Relaxed surfaces of W3Si8Ta2Ge2 (C2)

Miller indices refer to the conventional cell with roughly a = 4.7 Å, b = 8.1 Å, c = 11.4 Å, beta = 101.9°. A slab's termination, or an adsorbate's site, needn't be the most stable one. Unless it was free, the lattice is the bulk crystal's, which may come from another functional.

A (001) slab (2 Ge, 8 Si, 2 Ta and 3 W atoms), relaxed in r2SCAN+rVV10:
15
Lattice="4.6752 0 0 -2.3376 4.1396 0 0 0 23.5928" pbc="T T F"
Ge 2.562 2.673 7.125
Si 0.015 1.415 7.457
Ta 2.391 0.032 7.621
Si 1.129 0.789 9.639
Si 1.234 3.343 9.629
W 3.496 2.073 9.72
W 0 0.021 11.796
Si 2.338 1.281 11.796
Si 0 2.881 11.796
W 1.179 2.073 13.872
Si 3.546 0.789 13.954
Si -1.234 3.343 13.963
Ta 2.284 0.032 15.972
Si -0.015 1.415 16.136
Ge 2.113 2.673 16.468

A (131) slab (10 Ge, 40 Si, 10 Ta and 15 W atoms), relaxed in r2SCAN+rVV10 with the first 21 atoms held:
75
Lattice="8.1435 0 0 2.1172 11.4518 0 0 0 24.9229" pbc="T T F"
Ta 2.115 5.221 10.641
Si 4.797 5.208 10.619
Ge 7.55 5.227 10.696
Si 3.49 9.429 11.968
W 6.192 9.425 12.048
Si 8.88 9.403 12.087
W 2.047 2.391 12.232
Si 7.538 2.426 12.193
Si 4.736 2.386 12.277
Ge 1.374 6.95 12.481
Ta 4.136 6.977 12.47
Si 6.881 6.989 12.495
W -0.001 0 12.699
Si 5.457 0.014 12.654
Si 4.804 11.437 12.742
Ta 6.141 4.483 12.9
Si 8.823 4.47 12.878
Ge 3.433 4.489 12.955
Si 7.516 8.691 14.227
W 2.075 8.687 14.307
Si 4.763 8.665 14.346
Si 3.52 10.928 7.507
Ge 1.615 8.53 7.597
Si 8.822 10.875 7.642
Si 4.707 3.792 7.692
Si 7.55 3.813 7.716
Si 6.876 8.396 7.83
W 6.268 10.879 7.857
Si 5.587 1.557 7.976
W 2.07 3.849 8.047
Ta 4.249 8.542 8.01
Si 2.704 1.445 8.116
Ge 3.512 5.985 8.117
W 8.205 1.455 8.335
Si 8.823 5.896 8.279
Ta 6.181 5.899 8.41
Si 7.612 10.139 9.733
W 2.159 10.145 9.83
Si 3.516 3.132 9.921
Si 4.833 10.151 9.882
Si 0.69 3.115 10.08
W 6.151 3.117 10.07
Si 2.857 7.696 10.097
Ta 8.299 7.682 10.121
Ge 5.48 7.685 10.194
Si 1.443 0.762 10.365
W 4.116 0.727 10.506
Si 6.783 0.712 10.473
Si 3.387 1.694 14.482
W 6.06 1.67 14.476
Si 0.587 1.656 14.578
Ge 5.423 6.19 14.76
Ta 8.232 6.255 14.782
Si 3.461 10.727 14.847
Si 2.782 6.273 14.881
W 6.146 10.739 14.891
Si 8.818 10.723 15.033
Si 4.693 3.712 15.122
Ta 2.029 3.777 15.212
Ge 7.478 3.791 15.276
W 6.125 8.033 16.416
W 1.964 0.927 16.596
Si 3.536 7.971 16.609
Si 8.814 7.95 16.633
Si 7.5 0.941 16.844
Si 4.637 0.884 16.892
W 2.053 9.983 16.928
Ta 4.139 5.385 16.966
Si 6.761 5.677 17.223
Si 4.726 10.029 17.245
Si 7.61 9.988 17.237
Ta 6.043 3.029 17.275
Ge 1.446 5.47 17.346
Si 0.556 2.987 17.41
Ge 3.307 2.927 17.614

A (13-2) slab (10 Ge, 40 Si, 10 Ta and 15 W atoms), relaxed in r2SCAN+rVV10 with the first 21 atoms held:
75
Lattice="8.1435 0 0 -2.0914 11.4565 0 0 0 24.8926" pbc="T T F"
Si -0.719 9.394 10.557
W 1.984 9.438 10.623
Si 4.671 9.443 10.668
Si 0.589 5.193 11.966
Ta 6.049 5.216 11.976
Ge 3.341 5.253 12.017
Si 1.339 0.727 12.163
W 4.025 0.742 12.208
Si 6.713 0.756 12.252
Ta -0.073 7.714 12.412
Si 2.672 7.739 12.425
Ge 5.309 7.699 12.437
Si 7.446 3.14 12.623
W 1.956 3.135 12.675
Si 4.644 3.157 12.715
Si 3.307 10.135 12.815
Si 0.554 10.184 12.926
W 6.01 10.179 12.881
Si 4.615 5.934 14.224
Ta 1.932 5.958 14.234
Ge -0.776 5.994 14.275
Ge 3.416 3.753 7.255
Si 0.664 3.644 7.481
Ge 5.387 6.406 7.543
Ta 6.143 3.744 7.599
Si 2.591 6.215 7.697
Si 4.566 10.716 7.687
Si -0.693 10.771 7.661
Ta -0.074 6.158 7.908
Si 7.53 1.628 8.008
W 1.991 10.729 7.98
Si 4.642 1.693 8.076
W 2.026 1.66 8.326
Si 0.503 8.724 8.272
Si 3.342 8.675 8.286
W 6.061 8.76 8.505
Si 4.689 4.482 9.571
Ta 2.032 4.489 9.688
Ge -0.689 4.506 9.78
Si 5.462 0.014 9.868
W 8.139 0.016 10.007
Si 2.679 0.016 10.063
Ge 1.253 6.985 10.08
Ta 3.992 6.98 10.096
Si 6.763 6.97 10.13
Si 3.462 2.415 10.307
Si 0.639 2.415 10.443
W 6.092 2.406 10.435
W -0.093 1.467 14.394
Si 5.384 1.454 14.43
Si 2.567 1.512 14.545
Si -1.444 8.486 14.727
Si 3.342 3.885 14.833
W 6.001 3.865 14.838
Ge 1.192 8.406 14.817
Ta 3.92 8.409 14.756
Si 0.525 3.844 14.99
Si -0.798 10.879 15.04
W 1.887 10.906 15.057
Si 4.584 10.894 15.165
Ta 6.002 6.658 16.471
W 3.955 2.196 16.568
Si 0.459 6.654 16.691
Ge 3.288 6.725 16.703
Si 1.321 2.175 16.811
Si 6.574 2.297 16.918
W 1.915 4.587 16.868
Ta -0.207 9.256 16.901
W 8 0.173 17.061
Si -0.676 4.547 17.217
Si 4.649 4.536 17.184
Ge 5.297 9.105 17.238
Si 2.364 9.386 17.216
Si 5.438 0.154 17.28
Si 2.649 0.188 17.392

A (20-3) slab (10 Ge, 40 Si, 10 Ta and 15 W atoms), relaxed in r2SCAN+rVV10:
75
Lattice="8.2792 0 0 -4.1396 11.8527 0 0 0 24.4032" pbc="T T F"
Ge -1.295 6.928 7.274
Si 1.478 7.086 7.429
Si 0.509 9.544 7.531
Si 3.645 9.456 7.515
Ta 4.228 6.906 7.608
Si 1.579 11.802 7.739
Si -1.526 11.825 7.809
Si 4.59 2.201 7.879
Si -0.531 2.42 7.926
Ge 2.676 4.81 7.94
W -2.068 9.378 7.883
Si 5.545 4.673 8.058
W 4.144 11.808 8.13
W 2.034 2.302 8.31
Ta -0.006 4.875 8.321
Ge 2.737 7.915 9.508
Ta 0.035 7.904 9.63
Si -2.706 7.884 9.698
Si -0.742 10.408 9.804
Si -3.37 10.296 9.884
W 1.979 10.383 9.92
Si 6.923 0.964 9.994
Si 1.24 0.883 10.144
W 4.204 0.925 10.129
Si 3.362 3.326 10.173
W 6.132 3.372 10.236
Si 0.741 3.336 10.274
Si 1.432 5.744 10.336
Ta 4.167 5.803 10.332
Ge -1.38 5.835 10.419
Ge -1.397 8.806 11.783
Ta 4.145 8.802 11.808
Si 1.406 8.838 11.854
W -2.072 11.296 12.037
Si 0.716 11.255 12.04
Si 3.309 11.288 12.008
W -0.071 1.85 12.202
Si 2.927 1.85 12.201
Si 5.483 1.85 12.201
Si -0.83 4.264 12.395
W 2.068 4.257 12.366
Si 4.856 4.298 12.363
Si 5.546 6.714 12.55
Ge 2.742 6.747 12.62
Ta 0.005 6.75 12.596
Ge 2.76 9.718 13.984
Si 0.742 0.364 14.13
Ta 0.027 9.75 14.071
Si -2.708 9.808 14.067
W 6.132 0.328 14.167
Si 3.362 0.374 14.23
Si 1.241 2.817 14.26
W 4.204 2.775 14.275
Si 6.924 2.736 14.409
W 6.118 5.169 14.484
Si 0.77 5.257 14.519
Si 3.398 5.145 14.599
Si 1.434 7.668 14.705
Ta 4.175 7.649 14.774
Ge -1.402 7.637 14.896
W 2.035 1.398 16.094
Ta 4.134 10.678 16.083
W 0.005 3.745 16.273
Si 1.407 10.879 16.345
Si 7.75 1.28 16.478
Si 4.591 1.498 16.523
W 2.073 6.175 16.52
Ge -1.464 10.743 16.463
Si 2.615 3.727 16.592
Si 5.719 3.751 16.664
Ta 0.089 8.647 16.796
Si 4.65 6.009 16.872
Si -0.493 6.097 16.889
Si -2.661 8.466 16.975
Ge 2.845 8.624 17.13
